Relaxed surfaces of CaBr2O6 (Fdd2)

Miller indices refer to the conventional cell with roughly a = 12.2 Å, b = 11.6 Å, c = 7.5 Å. A slab's termination, or an adsorbate's site, needn't be the most stable one. Unless it was free, the lattice is the bulk crystal's, which may come from another functional.

A (011) slab (16 Br, 8 Ca and 48 O atoms), relaxed in r2SCAN with the first 28 atoms held:
72
Lattice="6.9473 0 0 0 12.3501 0 0 0 26.6548" pbc="T T F"
Ca 6.866 0 11.392
Ca 3.393 9.263 11.392
O 0.875 9.97 11.828
O 4.349 11.643 11.828
O 2.083 0.499 12.216
Br 1.253 3.299 12.228
Br 4.727 5.964 12.228
O 5.557 8.764 12.216
O 6.819 2.38 12.442
O 3.345 6.882 12.442
O 4.281 1.677 12.83
O 4.268 4.498 12.839
O 0.794 4.764 12.839
O 0.808 7.586 12.83
Br 3.529 0.211 12.961
Br 0.055 9.052 12.961
O 3.14 9.761 13.694
O 6.614 11.851 13.694
Ca 5.283 3.088 14.484
Ca 1.81 6.175 14.484
O 2.766 3.795 14.92
O 6.239 5.468 14.92
O 0.5 2.589 15.309
O 3.974 6.674 15.309
Br 3.144 9.474 15.32
Br 6.618 12.139 15.32
O 5.236 0.707 15.534
O 1.762 8.555 15.534
O 6.052 9.66 7.427
O 2.578 11.952 7.427
O 5.343 4.272 8.272
O 1.869 4.991 8.272
O 3.493 2.415 8.421
O 0.02 6.847 8.421
Ca 1.168 2.658 8.575
Ca 4.641 6.604 8.575
Br 6.2 9.613 9.036
Br 2.726 12 9.036
O 5.931 1.958 9.253
Br 4.725 3.1 9.291
Br 1.251 6.163 9.291
O 2.457 7.304 9.253
O 1.346 0.585 9.488
O 4.82 8.677 9.488
O 2.314 10.51 9.632
O 5.788 11.102 9.632
O 1.322 3.596 10.584
O 4.795 5.666 10.584
O 2.728 1.385 15.703
O 6.202 7.877 15.703
Br 1.97 2.827 16.015
Br 5.444 6.436 16.015
O 6.154 10.704 15.996
O 2.681 10.908 15.996
O 5.003 3.679 16.768
O 1.529 5.583 16.768
Ca 3.747 0.18 17.476
Ca 0.273 9.083 17.476
O 1.345 0.264 17.894
O 4.819 8.999 17.894
O 3.531 2.298 18.418
Br 4.727 3.476 18.405
Br 1.254 5.786 18.405
O 0.057 6.965 18.418
O 5.83 0.617 18.6
O 2.356 8.645 18.6
O 0.497 4.419 18.863
O 3.97 4.844 18.863
Br 3.779 9.272 19.153
O 0.094 10.702 19.2
O 3.568 10.911 19.2
Br 0.306 12.341 19.153
